Relaxed surfaces of ZnSiCu2O4 (I-42d)

Miller indices refer to the conventional cell with roughly a = 4.3 Å, c = 22.2 Å. A slab's termination, or an adsorbate's site, needn't be the most stable one. Unless it was free, the lattice is the bulk crystal's, which may come from another functional.

A (112) slab (16 Cu, 32 O, 8 Si and 8 Zn atoms), relaxed in r2SCAN with the first 20 atoms held:
64
Lattice="6.0996 0 0 0 11.4829 0 0 0 26.0743" pbc="T T F"
Zn 1.525 4.931 11.045
Si 4.575 4.931 11.045
Si 0 10.673 11.045
Zn 3.05 10.673 11.045
O 4.576 5.485 12.581
O 6.098 11.227 12.581
O 1.523 5.383 12.951
O 3.052 11.125 12.951
Cu 0.132 1.488 13.124
Cu 4.443 7.23 13.124
Cu 2.918 1.418 13.377
Cu 1.656 7.16 13.377
O 0.192 3.213 13.737
O 2.858 3.214 13.734
O 1.717 8.955 13.734
O 4.383 8.954 13.737
Si 1.525 4.121 13.986
Zn 4.575 4.121 13.986
Zn 0 9.863 13.986
Si 3.05 9.863 13.986
O 4.334 0.189 7.497
O 0.241 5.93 7.497
O 1.743 1.384 7.571
O 2.832 7.126 7.571
Cu 2.226 3.081 7.87
Cu 2.349 8.823 7.87
Zn 0.068 0.253 7.979
O 2.769 4.774 7.975
Zn 4.507 5.994 7.979
O 1.805 10.515 7.975
Si 2.862 0.289 8.128
Si 1.713 6.03 8.128
O 3.031 0.583 9.762
O 1.544 6.324 9.762
O 0.003 0.447 10.03
O 4.572 6.188 10.03
Cu 3.147 2.308 10.286
Cu 1.428 8.05 10.286
Cu 5.973 2.207 10.479
Cu 4.701 7.948 10.479
O 5.903 4.004 10.817
O 4.771 9.745 10.817
O 3.241 4.015 10.906
O 1.334 9.756 10.906
Cu 5.732 0.714 15.458
O 1.549 4.768 15.518
Cu 4.942 6.455 15.458
O 3.026 10.509 15.518
O 4.773 4.556 15.79
O 5.902 10.297 15.79
Cu 3.285 0.871 16.091
Cu 1.289 6.612 16.091
Zn 1.525 3.324 16.826
Zn 3.049 9.065 16.826
O 3.306 2.61 16.98
O 1.269 8.352 16.98
Si 4.545 3.733 17.181
Si 0.03 9.475 17.181
O 5.91 2.776 17.478
O 4.764 8.517 17.478
Cu 0.008 0.915 17.85
Cu 4.567 6.656 17.85
O 4.27 4.88 18.271
O 0.305 10.621 18.271

A (001) slab (4 Cu, 8 O, 2 Si and 2 Zn atoms), relaxed in r2SCAN:
16
Lattice="4.3131 0 0 0 4.3131 0 0 0 25.2105" pbc="T T F"
Cu 0.138 2.139 8.155
O 3.111 1.1 8.86
O 1.478 3.179 8.858
Si 2.295 2.14 9.836
Zn 0.138 4.295 9.826
O 1.313 1.233 10.782
O 3.275 3.046 10.784
Cu 1.371 1.078 12.605
Cu 3.222 3.235 12.605
O 1.313 0.923 14.428
O 3.275 3.424 14.426
Si 2.295 0.017 15.375
Zn 0.138 2.175 15.385
O 3.111 1.057 16.35
O 1.478 3.291 16.352
Cu 0.138 0.018 17.055

A (110) slab (16 Cu, 32 O, 8 Si and 8 Zn atoms), relaxed in r2SCAN with the first 32 atoms held:
64
Lattice="6.0996 0 0 -3.0498 11.0705 0 0 0 27.5408" pbc="T T F"
O 1.527 6.477 11.261
Cu 1.393 8.303 11.321
Zn 0 0 11.453
Si 3.05 0 11.453
O -1.333 10.129 11.451
O 1.333 10.129 11.455
O -1.527 6.477 11.645
Cu -1.393 8.303 11.584
O 3.048 0.942 12.786
Cu 3.181 2.768 12.846
O -0.192 4.593 12.976
O 3.242 4.593 12.98
Si -1.525 5.535 12.978
Zn 1.525 5.535 12.978
Cu -0.132 2.768 13.109
O 0.002 0.942 13.17
O -1.523 6.477 14.311
Cu -1.656 8.303 14.371
Si 0 0 14.503
Zn 3.05 0 14.503
O -1.717 10.129 14.504
O 1.717 10.129 14.501
Cu 1.656 8.303 14.634
O 1.523 6.477 14.695
O -0.002 0.942 15.836
Cu 0.132 2.768 15.896
O 0.192 4.593 16.029
O 2.858 4.593 16.026
Zn -1.525 5.535 16.028
Si 1.525 5.535 16.028
O 3.052 0.942 16.219
Cu 2.918 2.768 16.159
O -0.479 1.869 7.647
O -1.739 10.825 7.922
O 1.769 10.46 8.295
Si -0.034 0.5 8.39
Zn -0.014 11.064 8.417
Cu 1.833 8.645 8.609
O 1.837 6.849 8.672
Cu -0.037 3.003 9.049
O 0.222 4.822 9.585
O 2.842 4.648 9.787
Si 1.592 5.746 9.78
O 0.092 1.134 9.926
Cu 2.917 2.813 10.059
Zn 4.58 5.321 10.068
O 3.078 0.986 10.162
Cu -1.336 8.524 16.986
O 1.548 6.589 17.287
Cu 1.407 8.484 17.398
O -1.487 6.676 17.512
Si 3.137 0.254 17.722
Zn -0.014 0.53 17.778
O 1.409 10.332 17.781
O -1.307 10.396 17.958
Cu -0.187 3.051 18.401
O 3.215 1.402 18.839
Cu 3.434 3.181 18.918
Zn 1.64 5.529 18.93
Si -1.37 6.057 19.044
O -0.124 4.958 19.153
O 3.413 5.042 19.284
Cu -1.252 8.964 19.272
O -1.267 7.302 20.043

A (103) slab (24 Cu, 48 O, 12 Si and 12 Zn atoms), relaxed in r2SCAN with the first 38 atoms held:
96
Lattice="8.6262 0 0 -2.1565 12.8224 0 0 0 25.3115" pbc="T T F"
O 1.215 10.872 10.668
O 5.528 10.872 10.668
Cu 3.421 2.272 10.794
Cu 7.734 2.272 10.794
O -0.941 6.495 10.92
O 3.372 6.495 10.92
Si 0 5.206 11.259
Si 4.313 5.206 11.259
O 3.369 3.918 11.597
O 7.682 3.918 11.597
O -1.213 12.499 11.616
O 3.1 12.499 11.616
Cu -1.078 8.045 11.885
Cu 3.235 8.045 11.885
Zn 0 11.073 12.19
Zn 4.313 11.073 12.19
O 0.941 5.543 12.549
O 5.255 5.543 12.549
Cu 0.892 1.184 12.656
Cu 5.205 1.184 12.656
O -1.215 9.648 12.762
O 3.098 9.648 12.762
Zn 2.157 4.118 13.121
Zn 6.47 4.118 13.121
Cu 1.078 7.145 13.426
Cu 5.391 7.145 13.426
O 0.944 2.691 13.695
O 5.257 2.691 13.695
O 1.213 11.273 13.715
O 5.526 11.273 13.715
Si 2.157 9.985 14.052
Si 6.47 9.985 14.052
O 1.215 8.695 14.392
O 5.528 8.695 14.392
Cu 3.421 0.096 14.518
Cu 7.734 0.096 14.518
O 3.372 4.319 14.643
O 7.685 4.319 14.643
O 3.747 8.906 7.041
O -0.633 8.924 7.087
Cu 7.98 2.2 7.598
O 1.188 2.099 7.66
O 6.15 2.169 7.652
O -0.919 6.271 7.836
O 3.401 6.273 7.828
Si 4.154 7.64 7.864
Si -0.188 7.65 7.876
Cu 3.425 10.307 8.141
Cu -0.919 10.354 8.164
Zn 6.243 0.624 8.648
Zn 1.898 0.787 8.725
O 1.112 7.722 8.814
O 5.428 7.708 8.838
Cu 1.091 3.379 8.93
Cu 5.695 3.378 8.913
O -1.249 11.939 9.024
O 3.065 11.88 9.013
Zn 2.218 6.129 9.323
Zn 6.518 6.098 9.331
Cu 1.233 9.32 9.711
Cu 5.56 9.31 9.73
O 3.398 0.645 9.934
O 5.227 4.827 9.964
O 0.948 4.865 9.986
O 7.62 0.597 10.07
Si 2.143 12.162 10.334
Si 6.447 12.166 10.345
Si -0.014 3.028 14.978
Si 4.291 3.025 14.966
O 3.307 1.771 15.242
O 3.107 10.327 15.324
O -1.245 10.362 15.349
O 7.711 1.723 15.378
Cu -0.913 5.878 15.588
Cu 3.394 5.871 15.595
Zn 0.047 9.091 15.98
Zn 4.375 9.062 15.988
O 5.22 3.249 16.287
O 0.909 3.312 16.299
Cu -0.774 11.812 16.398
Cu 3.251 11.81 16.382
O -1.037 7.479 16.482
O 3.264 7.47 16.491
Zn 6.21 1.579 16.587
Zn 1.931 1.746 16.664
Cu 5.574 4.828 17.148
Cu 1.244 4.891 17.17
Si 6.301 7.528 17.44
Si 1.976 7.562 17.444
O 1.246 8.942 17.47
O 5.549 8.895 17.489
O 1.84 0.199 17.657
Cu 3.67 0.168 17.713
O 5.504 0.266 17.653
O 5.886 6.247 18.232
O 1.538 6.304 18.263

A (110) slab (32 Cu, 64 O, 16 Si and 16 Zn atoms), relaxed in r2SCAN with the first 48 atoms held:
128
Lattice="6.0996 0 0 0 22.1411 0 0 0 26.3427" pbc="T T F"
O 1.527 6.477 11.455
Cu 1.393 8.303 11.515
O 4.576 17.548 11.455
Cu 4.443 19.373 11.515
Zn 0 0 11.646
Si 3.05 0 11.646
O 1.333 10.129 11.648
O 4.767 10.129 11.645
Si 0 11.071 11.646
Zn 3.05 11.071 11.646
O 1.717 21.199 11.645
O 4.383 21.199 11.648
O 4.573 6.477 11.838
Cu 4.706 8.303 11.778
O 1.523 17.548 11.838
Cu 1.656 19.373 11.778
O 3.048 0.942 12.98
Cu 3.181 2.768 13.04
O 6.098 12.012 12.98
Cu 0.132 13.838 13.04
O 3.242 4.593 13.173
O 5.908 4.593 13.17
Zn 1.525 5.535 13.171
Si 4.575 5.535 13.171
O 0.192 15.664 13.173
O 2.858 15.664 13.17
Si 1.525 16.606 13.171
Zn 4.575 16.606 13.171
Cu 5.968 2.768 13.303
Cu 2.918 13.838 13.303
O 0.002 0.942 13.363
O 3.052 12.012 13.363
O 4.576 6.477 14.504
O 1.527 17.548 14.504
Cu 4.443 8.303 14.565
Cu 1.393 19.373 14.565
Si 0 0 14.696
Zn 3.05 0 14.696
O 1.717 10.129 14.695
O 4.383 10.129 14.698
Zn 0 11.071 14.696
Si 3.05 11.071 14.696
O 1.333 21.199 14.698
O 4.767 21.199 14.695
Cu 1.656 8.303 14.828
Cu 4.706 19.373 14.828
O 1.523 6.477 14.888
O 4.573 17.548 14.888
O 3.237 5.789 6.325
O 5.956 5.318 6.566
Zn 1.559 5.993 7.067
Si 4.526 5.74 7.238
Cu 5.576 3.561 7.255
O 5.404 1.808 7.548
O 3.116 12.82 7.575
O 1.074 21.913 7.989
O 1.825 10.518 8.394
O 4.41 10.537 8.357
Cu 3.28 14.484 8.354
O 4.606 21.564 8.395
Si 5.803 0.556 8.468
O 4.634 6.804 8.454
Cu 4.434 8.669 8.52
Si 3.114 11.585 8.58
Zn 0.067 11.095 8.738
Cu 1.3 20.176 8.743
Zn 2.825 22.111 8.69
O 1.588 6.787 8.833
Cu 1.78 8.666 8.79
O 4.948 17.919 8.829
Cu 4.761 19.716 8.756
O 2.009 18.846 9.642
O 3.361 15.858 9.724
O 0.225 4.745 9.903
O 2.87 4.696 9.915
Zn 1.577 17.032 9.901
O 6.022 1.08 10.024
Si 1.559 5.676 10.049
O 6.059 15.822 9.963
Si 4.734 16.833 9.964
Cu 0.132 2.905 10.1
Zn 4.594 5.621 10.116
O 3.103 12.164 10.12
Cu 2.887 2.851 10.263
Cu 6.038 13.994 10.293
O 2.986 1.004 10.351
O 0.022 12.108 10.374
Cu 3.323 14.019 10.631
Cu 2.777 2.948 15.712
O 6.078 1.037 15.969
Cu 0.062 2.924 16.049
O 3.114 12.075 15.991
Cu 3.212 13.921 16.08
O 2.997 1.093 16.223
Cu 5.967 13.975 16.243
Zn 1.506 16.692 16.226
O 0.078 12.151 16.319
Si 4.541 16.746 16.293
O 0.041 4.751 16.38
Si 1.365 5.762 16.378
Zn 4.523 5.961 16.442
O 3.23 15.766 16.428
O 5.875 15.816 16.439
O 2.738 4.787 16.619
O 4.091 7.776 16.7
O 1.152 6.849 17.513
O 4.511 17.858 17.51
Zn 6.033 0.024 17.605
Cu 1.338 8.645 17.586
Cu 4.799 9.106 17.6
Cu 4.319 19.736 17.552
Zn 3.274 11.04 17.652
Si 2.985 0.514 17.763
Cu 1.665 19.739 17.822
O 1.493 10.493 17.947
Si 0.297 11.627 17.874
O 1.466 17.875 17.889
O 4.275 21.589 17.948
Cu 2.82 3.413 17.989
O 1.69 21.608 17.985
O 5.026 10.843 18.354
O 2.983 1.749 18.768
O 0.695 12.878 18.794
Cu 0.524 14.632 19.088
Si 1.574 16.81 19.105
Zn 4.541 17.063 19.276
O 0.144 16.388 19.777
O 2.863 16.859 20.018
